Relaxed structures: I4/mmm Pa(110) on Fd-3m NdPt2(111)

3 cells of Pa(110) on 1 of NdPt2(111), with [1-1-3] along [10-1]; the film is strained by −0.6% and −1.1% in the plane and +1.3% along its normal. The learned potential PET-MAD placed the film on the substrate, for up to three pairs of terminations. DFT then relaxed up to 6 Å on each side of the interface, with the rest of the substrate held and the rest of the film rigid, and the same atoms of each slab alone.

The interface (Nd6Pa15Pt12), relaxed in r2SCAN+rVV10:
33
Lattice="5.473 0 0 -2.7365 4.7397 0 0 0 40.32" pbc="T T F"
Nd -0.001 0.01 7.093
Pt 2.743 0.013 8.618
Pt 1.388 2.369 8.621
Pt 4.107 2.363 8.613
Nd 0.001 0.004 10.383
Pt 0 3.16 10.902
Nd 2.734 1.583 11.468
Pt 0 1.58 13.167
Pt -1.368 3.95 13.167
Pt 1.368 3.95 13.167
Nd 2.738 1.583 14.861
Pt 5.47 0.001 15.376
Nd -0.008 3.163 15.929
Pt 1.373 0.786 17.581
Pt 4.116 0.786 17.592
Pt 2.735 3.167 17.592
Nd 0.01 3.156 19.195
Pt 2.801 1.604 19.869
Pa 1.334 0.695 22.065
Pa 1.424 3.906 22.11
Pa 4.131 2.303 22.225
Pa 2.751 1.518 24.887
Pa 0.019 3.104 24.888
Pa 2.752 4.687 24.866
Pa 1.378 0.739 27.669
Pa 4.115 2.319 27.669
Pa 1.378 3.899 27.669
Pa 2.721 1.537 30.443
Pa -0.016 3.117 30.443
Pa 2.721 4.697 30.443
Pa 1.33 0.79 33.228
Pa 4.066 2.37 33.228
Pa 1.33 3.95 33.228

The strained slab of I4/mmm Pa(110) alone (Pa15), relaxed in r2SCAN+rVV10:
15
Lattice="5.473 0 0 -2.7365 4.7397 0 0 0 25.6" pbc="T T F"
Pa 1.54 0.377 7.326
Pa 4.276 1.957 7.323
Pa 1.536 3.537 7.326
Pa 2.895 1.176 10.054
Pa 0.161 2.758 10.065
Pa 2.899 4.338 10.062
Pa 1.535 0.377 12.84
Pa 4.272 1.957 12.84
Pa 1.535 3.537 12.84
Pa 2.877 1.175 15.614
Pa 0.141 2.755 15.614
Pa 2.877 4.334 15.614
Pa 1.486 0.428 18.399
Pa 4.223 2.008 18.399
Pa 1.486 3.588 18.399

The interface (Nd6Pa15Pt12), relaxed in r2SCAN+rVV10:
33
Lattice="5.473 0 0 -2.7365 4.7397 0 0 0 40.32" pbc="T T F"
Pt 0.013 3.182 7.187
Nd 2.734 1.586 7.467
Pt -0.008 1.581 9.409
Pt 1.375 3.941 9.418
Pt -1.364 3.956 9.414
Nd 2.735 1.58 11.018
Pt 2.736 4.738 11.653
Nd -0.004 3.16 12.21
Pt 1.368 0.79 13.899
Pt 4.105 0.79 13.899
Pt 2.736 3.16 13.899
Nd -0.001 3.164 15.609
Pt 2.737 1.579 16.143
Nd 5.467 0.009 16.511
Pt 2.714 0.019 18.436
Pt 1.349 2.385 18.416
Pt 4.079 2.387 18.432
Nd 5.447 0.016 19.599
Pa 2.718 1.586 21.224
Pa -0.028 3.169 21.265
Pa -0.01 0.043 22.551
Pa 4.446 1.641 24.693
Pa 1.739 3.076 24.67
Pa -0.906 4.7 24.672
Pa 3.24 0.613 27.473
Pa 0.504 2.193 27.473
Pa 3.24 3.773 27.473
Pa 4.582 1.41 30.247
Pa 1.846 2.99 30.247
Pa -0.891 4.57 30.247
Pa 3.192 0.664 33.033
Pa 0.455 2.244 33.033
Pa 3.191 3.824 33.033

The interface (Nd6Pa15Pt12), relaxed in r2SCAN+rVV10:
33
Lattice="5.473 0 0 -2.7365 4.7397 0 0 0 40.32" pbc="T T F"
Pt 2.736 0.031 7.285
Pt 1.391 2.363 7.28
Pt 4.085 2.362 7.281
Nd 5.471 0.003 8.373
Pt -0.001 3.158 9.484
Nd 2.733 1.581 9.971
Pt 0 1.58 11.698
Pt -1.368 3.95 11.698
Pt 1.368 3.95 11.698
Nd 2.736 1.58 13.374
Pt 2.726 4.736 13.896
Nd -0.001 3.163 14.441
Pt 1.397 0.796 16.092
Pt 4.105 0.807 16.14
Pt 2.749 3.144 16.123
Nd 0.062 3.183 17.768
Nd 0.084 0.034 18.6
Pt 2.805 1.609 18.612
Pa 3.925 2.228 21.18
Pa 1.185 3.794 21.206
Pa 1.26 0.681 21.36
Pa -0.189 3.013 23.99
Pa 2.543 4.595 24.003
Pa 2.56 1.449 24.059
Pa 1.19 0.638 26.803
Pa 3.926 2.218 26.803
Pa 1.19 3.798 26.803
Pa 2.532 1.435 29.577
Pa -0.205 3.015 29.577
Pa 2.532 4.595 29.577
Pa 1.141 0.689 32.363
Pa 3.878 2.269 32.363
Pa 1.141 3.849 32.363
